Relaxed crystal structures

MgSiSe3 (C2/m), relaxed in r2SCAN+rVV10:
{"group": "C2/m", "cell": {"a": 11.953, "b": 7.425, "c": 6.816, "beta": 124.8}, "sites": [["Mg", "4h", 0, 0.2443, 0.5], ["Si", "4i", 0.1444, 0, 0.2228], ["Se", "4i", 0.188, 0, 0.5912], ["Se", "4i", 0.3294, 0, 0.2156], ["Se", "4g", 0, 0.2359, 0]]}

BeSiSe3 (P42/mnm), relaxed in r2SCAN+rVV10:
{"group": "P4_2/mnm", "cell": {"a": 5.257, "c": 15.849}, "sites": [["Be", "4d", 0, 0.5, 0.25], ["Si", "4e", 0, 0, 0.0912], ["Se", "8j", 0.2588, 0.2588, 0.1697], ["Se", "4g", 0.2363, 0.7637, 0]]}

MgSiSe3 (P42/mnm), relaxed in r2SCAN+rVV10:
{"group": "P4_2/mnm", "cell": {"a": 5.746, "c": 16.61}, "sites": [["Mg", "4d", 0, 0.5, 0.25], ["Si", "4e", 0, 0, 0.0864], ["Se", "8j", 0.2419, 0.2419, 0.1566], ["Se", "4g", 0.2184, 0.7816, 0]]}

BaSiSe3 (C2/m), relaxed in r2SCAN+rVV10:
{"group": "C2/m", "cell": {"a": 10.889, "b": 9.194, "c": 6.96, "beta": 120.31}, "sites": [["Ba", "4g", 0, 0.2434, 0], ["Si", "4i", 0.3412, 0, 0.3271], ["Se", "4h", 0, 0.3088, 0.5], ["Se", "4i", 0.1646, 0, 0.395], ["Se", "4i", 0.2647, 0, 0.9613]]}

AlBSe3 (Cc), relaxed in r2SCAN+rVV10:
{"group": "Cc", "cell": {"a": 11.129, "b": 6.452, "c": 6.686, "beta": 123.18}, "sites": [["Al", "4a", 0, 0.0717, 0], ["B", "4a", 0.3566, 0.0693, 0.0963], ["Se", "4a", 0.1747, 0.1084, 0.4549], ["Se", "4a", 0.4822, 0.0415, 0.4736], ["Se", "4a", 0.8241, 0.1147, 0.5436]]}

MgSiSe3 (I-42d), relaxed in r2SCAN+rVV10:
{"group": "I-42d", "cell": {"a": 5.975, "c": 29.049}, "sites": [["Mg", "4a", 0, 0, 0], ["Mg", "4b", 0, 0, 0.5], ["Si", "8c", 0, 0, 0.162], ["Se", "16e", 0.2385, 0.7295, 0.0497], ["Se", "8d", 0.2345, 0.25, 0.125]]}

BeSiSe3 (I-42d), relaxed in r2SCAN+rVV10:
{"group": "I-42d", "cell": {"a": 5.313, "c": 29.982}, "sites": [["Be", "4a", 0, 0, 0], ["Be", "4b", 0, 0, 0.5], ["Si", "8c", 0, 0, 0.1664], ["Se", "16e", 0.2569, 0.7513, 0.0416], ["Se", "8d", 0.2623, 0.25, 0.125]]}

MgSiSe3 (P21), relaxed in r2SCAN+rVV10:
{"group": "P2_1", "cell": {"a": 8.427, "b": 6.335, "c": 9.992, "beta": 100.09}, "sites": [["Mg", "2a", 0.5316, 0.0067, 0.6219], ["Mg", "2a", 0.0199, 0, 0.6311], ["Si", "2a", 0.8738, 0.0213, 0.962], ["Si", "2a", 0.7114, -0.0047, 0.2772], ["Se", "2a", 0.8, 0.1535, 0.7486], ["Se", "2a", 0.2993, 0.1377, 0.7305], ["Se", "2a", 0.6597, 0.1273, 0.0594], ["Se", "2a", 0.1227, 0.1552, 0.0494], ["Se", "2a", 0.9623, 0.0947, 0.377], ["Se", "2a", 0.4918, 0.1012, 0.3649]]}
